Relaxed crystal structures

MgOsO4 (Cmmm), relaxed in r2SCAN+rVV10:
{"group": "Cmmm", "cell": {"a": 6.357, "b": 6.466, "c": 3.128}, "sites": [["Mg", "2a", 0, 0, 0], ["Os", "2c", 0.5, 0, 0.5], ["O", "4h", 0.218, 0, 0.5], ["O", "4i", 0, 0.3105, 0]]}

GaSbO4 (Cmmm), relaxed in r2SCAN+rVV10:
{"group": "Cmmm", "cell": {"a": 6.374, "b": 6.596, "c": 3.066}, "sites": [["Ga", "2a", 0, 0, 0], ["Sb", "2c", 0.5, 0, 0.5], ["O", "4h", 0.1935, 0, 0.5], ["O", "4i", 0, 0.3047, 0]]}

SnGeO4 (Cmmm), relaxed in r2SCAN+rVV10:
{"group": "Cmmm", "cell": {"a": 6.418, "b": 6.528, "c": 3.045}, "sites": [["Sn", "2a", 0, 0, 0], ["Ge", "2c", 0.5, 0, 0.5], ["O", "4h", 0.2084, 0, 0.5], ["O", "4i", 0, 0.3163, 0]]}

ScSbO4 (Cmmm), relaxed in r2SCAN+rVV10:
{"group": "Cmmm", "cell": {"a": 6.587, "b": 6.856, "c": 3.134}, "sites": [["Sc", "2a", 0, 0, 0], ["Sb", "2c", 0.5, 0, 0.5], ["O", "4h", 0.2046, 0, 0.5], ["O", "4i", 0, 0.3121, 0]]}

AlSbO4 (Cmmm), relaxed in r2SCAN+rVV10:
{"group": "Cmmm", "cell": {"a": 6.277, "b": 6.432, "c": 3.015}, "sites": [["Al", "2a", 0, 0, 0], ["Sb", "2c", 0.5, 0, 0.5], ["O", "4h", 0.1891, 0, 0.5], ["O", "4i", 0, 0.2976, 0]]}

WMoO4 (P-1), relaxed in r2SCAN+rVV10:
{"group": "P-1", "cell": {"a": 4.879, "b": 5.55, "c": 5.593, "alpha": 119.17, "beta": 90.16, "gamma": 90.18}, "sites": [["W", "2i", 0.0089, 0.0169, 0.2834], ["Mo", "2i", 0.4932, 0.5143, 0.7865], ["O", "2i", 0.1923, 0.8021, 0.9101], ["O", "2i", 0.2164, 0.7688, 0.3797], ["O", "2i", 0.28, 0.2618, 0.8761], ["O", "2i", 0.2987, 0.2947, 0.4047]]}

HfWO4 (Cmmm), relaxed in r2SCAN+rVV10:
{"group": "Cmmm", "cell": {"a": 6.661, "b": 6.66, "c": 3.237}, "sites": [["Hf", "2a", 0, 0, 0], ["W", "2c", 0.5, 0, 0.5], ["O", "4h", 0.198, 0, 0.5], ["O", "4i", 0, 0.3133, 0]]}
